Relaxed structures: V(110) on MgAl2O4(001) (spinel structure)

The metal film is strained to fit the substrate, and the learned potential PET-MAD placed it. DFT then relaxed the substrate's upper half and the film's two nearest planes, with the rest of the film rigid.

The substrate's slab alone (32 Al, 16 Mg and 64 O atoms), relaxed in r2SCAN+rVV10:
112
Lattice="5.7061 5.7061 0 -11.4121 11.4121 0 0 0 25.5825" pbc="T T F"
O 0 2.95 5.5
O 0.004 5.427 5.535
O -5.706 8.656 5.5
O -0.007 8.838 5.535
O -5.702 11.133 5.535
O -0.004 11.315 5.502
O -5.713 14.544 5.535
O -5.71 17.021 5.502
Mg -1.418 1.421 5.718
Mg 1.419 1.432 5.716
O -2.769 3.023 5.719
O 2.767 3.025 5.738
O -2.94 5.535 5.719
O 2.936 5.534 5.738
Mg -7.124 7.127 5.718
Mg -4.287 7.138 5.716
O -8.475 8.73 5.719
O -2.939 8.731 5.738
O -8.646 11.241 5.719
O -2.77 11.241 5.738
Al -1.378 4.291 5.783
Al 1.39 4.299 5.802
Al -7.084 9.997 5.783
Al -4.316 10.005 5.802
Al -1.391 9.967 5.802
Al 1.378 9.973 5.784
Al -7.097 15.674 5.802
Al -4.329 15.679 5.784
Mg -0.001 7.133 6.464
Mg -5.707 12.839 6.464
O -4.114 4.265 7.608
O -1.593 4.294 7.608
O 1.6 4.295 7.634
O 4.105 4.264 7.634
O -9.82 9.971 7.608
O -7.299 10 7.608
O -4.106 10.001 7.634
O -1.601 9.97 7.634
Al -2.826 5.7 7.714
O -4.065 7.128 7.731
O 4.064 7.136 7.731
Al 2.826 8.565 7.715
Al -8.533 11.407 7.714
O -9.771 12.834 7.731
O -1.642 12.842 7.731
Al -2.88 14.271 7.715
Al 2.828 5.705 7.757
O -1.541 7.128 7.762
O 1.539 7.137 7.762
Al -2.83 8.56 7.757
Al -2.878 11.411 7.757
O -7.247 12.835 7.762
O -4.167 12.843 7.762
Al -8.536 14.266 7.757
Mg 0 4.28 8.686
Mg -5.706 9.986 8.686
Mg 0 9.986 8.686
Mg -5.706 15.692 8.686
Al -1.424 1.452 9.616
O -2.848 5.819 9.613
O 2.85 5.922 9.643
Al -4.28 7.108 9.617
Al -7.13 7.158 9.616
O -2.849 8.345 9.644
O 2.849 8.446 9.612
O -8.554 11.526 9.613
O -2.857 11.628 9.643
Al -9.986 12.814 9.617
O -8.555 14.051 9.644
O -2.857 14.152 9.612
O 0.015 0.173 9.741
O -0.015 2.679 9.74
O -5.691 5.879 9.741
Al -1.42 7.106 9.66
Al 1.422 7.16 9.658
O -5.721 8.385 9.74
Al -7.126 12.812 9.66
Al -4.284 12.866 9.658
O -0.014 5.872 9.767
O 0.015 8.394 9.767
O -5.72 11.578 9.767
O -5.691 14.1 9.767
Mg -2.852 4.28 10.908
Mg -8.559 9.986 10.908
O -1.254 1.345 11.636
O 1.255 1.511 11.635
Al -0.019 2.888 11.571
Al -0.008 5.656 11.59
O -6.96 7.051 11.636
O -4.451 7.217 11.635
Al -5.725 8.594 11.571
Al 0.015 8.608 11.591
Al -5.714 11.362 11.59
Al 0.02 11.376 11.572
Al -5.692 14.314 11.591
Al -5.686 17.082 11.572
Mg 2.849 2.861 11.658
Mg 2.861 5.698 11.657
O 1.258 7.046 11.654
O -1.254 7.22 11.655
Mg -2.857 8.567 11.658
Mg -2.846 11.404 11.657
O -4.449 12.752 11.654
O -6.96 12.926 11.655
O -1.147 4.276 11.838
O -6.853 9.982 11.838
O 1.148 9.991 11.84
O -4.558 15.697 11.84
O 1.33 4.278 11.869
O -4.377 9.984 11.869
O -1.328 9.99 11.871
O -7.034 15.696 11.871

The strained film alone (76 V atoms), relaxed in r2SCAN+rVV10:
76
Lattice="5.7061 5.7061 0 -11.4121 11.4121 0 0 0 25.5825" pbc="T T F"
V -1.696 2.659 14.36
V 1.007 2.96 14.36
V -2.897 5.062 14.36
V -0.195 5.362 14.36
V 2.508 5.663 14.36
V 5.211 5.963 14.36
V -6.802 7.164 14.36
V -4.099 7.465 14.36
V -1.396 7.765 14.36
V 1.307 8.065 14.36
V -8.003 9.567 14.36
V -5.3 9.867 14.36
V -2.597 10.167 14.36
V 0.106 10.468 14.36
V -9.204 11.969 14.36
V -6.501 12.27 14.36
V -3.799 12.57 14.36
V -7.703 14.672 14.36
V -5 14.973 14.36
V 0.256 1.608 16.192
V -3.648 3.71 16.192
V -0.946 4.011 16.192
V 1.757 4.311 16.192
V 4.46 4.611 16.192
V -4.85 6.113 16.192
V -2.147 6.413 16.192
V 0.556 6.713 16.192
V 3.259 7.014 16.192
V -6.051 8.515 16.192
V -3.348 8.816 16.192
V -0.645 9.116 16.192
V -9.955 10.618 16.192
V -7.252 10.918 16.192
V -4.549 11.218 16.192
V -1.847 11.519 16.192
V -8.454 13.321 16.192
V -5.751 13.621 16.192
V -3.048 13.921 16.192
V -1.697 2.659 18.186
V 1.006 2.959 18.186
V -2.898 5.062 18.186
V -0.195 5.362 18.186
V 2.508 5.662 18.186
V 5.211 5.963 18.186
V -6.802 7.164 18.186
V -4.099 7.464 18.186
V -1.396 7.765 18.186
V 1.306 8.065 18.186
V -8.003 9.566 18.186
V -5.301 9.867 18.186
V -2.598 10.167 18.186
V 0.105 10.467 18.186
V -9.205 11.969 18.186
V -6.502 12.269 18.186
V -3.799 12.57 18.186
V -7.703 14.672 18.186
V -5 14.972 18.186
V 0.255 1.608 20.29
V -3.649 3.71 20.29
V -0.946 4.01 20.29
V 1.757 4.311 20.29
V 4.46 4.611 20.29
V -4.85 6.113 20.29
V -2.147 6.413 20.29
V 0.556 6.713 20.29
V 3.259 7.014 20.29
V -6.051 8.515 20.29
V -3.348 8.816 20.29
V -0.646 9.116 20.29
V -9.955 10.618 20.29
V -7.253 10.918 20.29
V -4.55 11.218 20.29
V -1.847 11.518 20.29
V -8.454 13.32 20.29
V -5.751 13.621 20.29
V -3.048 13.921 20.29
